Relaxed point defects in Cd2LiGaTe4 (I-4)

Each is one defect in a periodic cell, named by the atoms that it adds and removes. Nearby atoms may have rearranged, and its site needn't be the most stable one. Unless it was free, the lattice is the bulk crystal's, which may come from another functional.

In in place of one Cd atom (Cd11Ga6InLi6Te24, charge +1), loosely relaxed in r2SCAN:
48
Lattice="3.1815 -9.5445 -6.3922 3.1815 9.5445 -6.3922 9.5445 -3.1815 6.3922" pbc="T T T"
Li 6.37 -3.167 -9.572
Te 4.9 -4.809 -7.988
Te 7.805 -1.511 -7.963
Te 4.908 1.551 -7.979
Ga 6.347 -6.311 -6.4
Cd 9.506 -3.151 -6.376
Ga 6.31 -0.006 -6.401
Te 4.838 -7.813 -4.853
Te 7.916 -4.917 -4.822
Te 14.265 -4.92 -4.831
Te 4.813 -1.464 -4.817
Te 11.187 -1.458 -4.832
Te 7.9 1.464 -4.807
Te 4.843 4.89 -4.81
Cd 6.368 -9.521 -3.197
Li 3.197 -6.379 -3.218
Li 9.539 -6.372 -3.19
Cd 6.371 -3.186 -3.195
Cd 12.713 -3.198 -3.191
Li 3.16 -0.036 -3.213
Li 9.573 -0.023 -3.187
In 6.364 3.173 -3.193
Te 10.974 -11.103 -1.579
Te 8.09 -7.997 -1.559
Te 4.635 -4.739 -1.579
Te 10.982 -4.732 -1.574
Te 8.103 -1.642 -1.58
Te 4.639 1.642 -1.592
Te 11.011 1.629 -1.575
Te 8.074 4.709 -1.581
Te 1.736 -1.652 -1.55
Ga 9.551 -9.543 -0.002
Cd 12.71 -6.368 -0.004
Cd 6.399 -6.322 -0.005
Ga 3.234 -3.171 -0.014
Ga 9.547 -3.183 -0.001
Cd 6.404 -0.019 0.004
Cd 12.703 -0.046 -0.006
Ga 9.564 3.136 0.01
Te 11.097 -8.108 1.575
Te 8.016 -4.626 1.59
Te 4.734 -1.715 1.575
Te 11.084 -1.742 1.587
Te 7.995 1.731 1.576
Cd 9.566 -6.37 3.187
Li 6.358 -3.184 3.173
Cd 9.528 -0.017 3.2
Cd 9.536 -3.176 6.385

In in place of one Cd atom (Cd11Ga6InLi6Te24, charge -1), relaxed in r2SCAN:
48
Lattice="3.1815 -9.5445 -6.3922 3.1815 9.5445 -6.3922 9.5445 -3.1815 6.3922" pbc="T T T"
Li 6.436 -3.234 -9.573
Te 4.937 -4.798 -7.951
Te 7.828 -1.53 -7.991
Te 4.914 1.557 -7.965
Ga 6.328 -6.387 -6.367
Cd 9.543 -3.17 -6.406
Ga 6.366 -0.013 -6.399
Cd 9.541 3.161 -6.317
Te 4.745 -7.89 -4.937
Te 4.86 4.892 -4.855
Te 7.92 -4.908 -4.84
Te 4.833 -1.461 -4.828
Te 11.157 -1.408 -4.849
Te 7.899 1.418 -4.773
Te 14.111 -5.081 -4.568
Cd 6.322 -9.509 -3.27
Li 3.206 -6.415 -3.265
Li 3.245 0.051 -3.259
Li 9.549 -6.334 -3.192
Cd 6.371 -3.208 -3.198
Cd 12.676 -3.125 -3.187
Li 9.566 -0.001 -3.151
Cd 6.383 3.194 -3.169
Te 2.066 -1.838 -1.765
Te 10.813 -10.86 -1.684
Te 7.987 -7.897 -1.615
Te 4.724 -4.855 -1.601
Te 8.082 -1.653 -1.559
Te 4.631 1.655 -1.572
Te 8.124 4.752 -1.561
Te 10.967 -4.69 -1.535
Te 10.999 1.678 -1.533
In 12.535 6.073 -0.341
Ga 9.441 -9.421 -0.067
Ga 3.301 -3.297 -0.057
Cd 12.711 -6.361 -0.004
Cd 6.308 -0.049 -0.008
Cd 12.712 -0.011 0.007
Ga 9.502 -3.194 0.05
Ga 9.493 3.175 0.066
Te 11.068 -8.113 1.539
Te 7.914 1.701 1.546
Te 4.711 -1.777 1.574
Te 11.054 -1.708 1.602
Te 7.997 -4.647 1.653
Cd 9.611 -6.382 3.222
Li 6.365 -3.141 3.205
Cd 9.528 0.079 3.2

In in place of one Cd atom (Cd11Ga6InLi6Te24, atomic moments summing to 0.6 μB), relaxed in r2SCAN:
48
Lattice="3.1815 -9.5445 -6.3922 3.1815 9.5445 -6.3922 9.5445 -3.1815 6.3922" pbc="T T T"
Li 6.356 -3.247 -9.602
Cd 9.531 -0.012 -9.58
Li 6.321 3.199 -9.558
Te 7.803 -1.604 -8
Te 4.907 1.525 -7.964
Te 4.899 -4.832 -7.934
Cd 3.181 -3.167 -6.394
Cd 9.519 -3.201 -6.382
Ga 6.381 -0.039 -6.442
Ga 6.277 -6.389 -6.297
Te 8.058 1.371 -4.965
Te 4.855 4.923 -4.869
Te 7.901 -4.927 -4.795
Te 14.29 -4.94 -4.823
Te 11.201 -1.472 -4.84
Te 4.841 -1.436 -4.826
Te 4.723 -7.85 -4.733
Li 9.575 -6.364 -3.22
Cd 6.384 -3.17 -3.205
Cd 12.739 -3.204 -3.216
Li 3.22 0.029 -3.209
Li 9.585 -0.038 -3.198
In 6.384 3.046 -3.238
Te 10.989 -11.103 -1.589
Te 8.136 -8.02 -1.625
Te 4.63 -4.699 -1.601
Te 10.996 -4.722 -1.581
Te 1.724 -1.582 -1.621
Te 8.101 -1.626 -1.568
Te 11.006 1.634 -1.594
Te 8.106 4.72 -1.562
Te 4.579 1.62 -1.449
Cd 6.426 -6.325 -0.1
Ga 3.183 -3.128 -0.053
Ga 9.554 -9.551 -0.019
Ga 9.566 -3.168 -0.007
Cd 6.362 -0.042 0.037
Cd 12.726 -0.008 -0.008
Ga 9.564 3.16 -0.004
Cd 12.71 6.356 -0.008
Te 8.014 -4.63 1.547
Te 11.088 -8.094 1.56
Te 4.716 -1.752 1.597
Te 11.102 -1.721 1.58
Te 8.014 1.721 1.561
Cd 9.556 -6.357 3.182
Li 6.375 -3.206 3.174
Cd 9.545 0.002 3.207
